Relaxed structures: Au9In4 with Pt on 4 of 36 Au sites

The cell and atoms relaxed within their starting symmetry. The learned potential PET-MAD chose the sites of any additives.

The crystal (Au32In16Pt4), relaxed in r2SCAN:
{"group": "Cm", "cell": {"a": 14.006, "b": 13.966, "c": 9.948, "beta": 90.26}, "sites": [["Au", "2a", 0.0408, 0, 0.356], ["Au", "2a", 0.1333, 0, 0.1048], ["Au", "2a", 0.172, 0, 0.8232], ["Au", "2a", 0.1938, 0, 0.5412], ["Au", "2a", 0.3093, 0.5, 0.5426], ["Au", "2a", 0.3296, 0, 0.3299], ["Au", "2a", 0.3305, 0.5, 0.8319], ["Au", "2a", 0.4203, 0.5, 0.1237], ["Au", "2a", 0.4981, 0.5, 0.6315], ["Au", "2a", 0.4998, 0, 0.1538], ["Au", "4b", 0.0038, 0.1105, 0.8998], ["Au", "4b", 0.1396, 0.3411, 0.1833], ["Au", "4b", 0.1801, 0.1882, 0.0091], ["Au", "4b", 0.182, 0.3165, 0.4944], ["Au", "4b", 0.1835, 0.3471, 0.8], ["Au", "4b", 0.3128, 0.1517, 0.8069], ["Au", "4b", 0.3135, 0.3397, 0.021], ["Au", "4b", 0.3198, 0.1746, 0.5053], ["Au", "4b", 0.357, 0.1669, 0.1677], ["Au", "4b", 0.4826, 0.3201, 0.4626], ["Au", "4b", 0.4984, 0.3101, 0.1778], ["In", "2a", 0.1149, 0.5, 0.6363], ["In", "2a", 0.174, 0.5, 0.0081], ["In", "2a", 0.3248, 0, 0.0092], ["In", "2a", 0.3822, 0, 0.6409], ["In", "4b", 0.1235, 0.1723, 0.6799], ["In", "4b", 0.1763, 0.1487, 0.3073], ["In", "4b", 0.3222, 0.3792, 0.3076], ["In", "4b", 0.3717, 0.327, 0.6959], ["In", "4b", 0.4973, 0.1277, 0.3831], ["In", "4b", 0.4984, 0.1885, 0.948], ["Pt", "2a", 0.1516, 0.5, 0.3637], ["Pt", "2a", 0.4996, 0, 0.8689], ["Pt", "4b", 0.0001, 0.3349, 0.6675]]}
